Relaxed crystal structures

Li2CdTiO4 (I-4m2), relaxed in r2SCAN:
{"group": "I-4m2", "cell": {"a": 4.029, "c": 10.657}, "sites": [["Ti", "2a", 0, 0, 0], ["Li", "2b", 0, 0, 0.5], ["Cd", "2c", 0, 0.5, 0.25], ["Li", "2d", 0, 0.5, 0.75], ["O", "4e", 0, 0, 0.1827], ["O", "4f", 0, 0.5, 0.0023]]}

Li2CdTiO4 (P4122), relaxed in r2SCAN:
{"group": "P4_122", "cell": {"a": 6.001, "c": 8.92}, "sites": [["Ti", "4a", 0, 0.2502, 0], ["Li", "4a", 0, 0.7464, 0], ["Cd", "4b", 0.5, 0.7389, 0], ["Li", "4b", 0.5, 0.2394, 0], ["O", "8d", 0.2266, 0.0031, 0.9745], ["O", "8d", 0.2281, 0.4719, 0.9979]]}
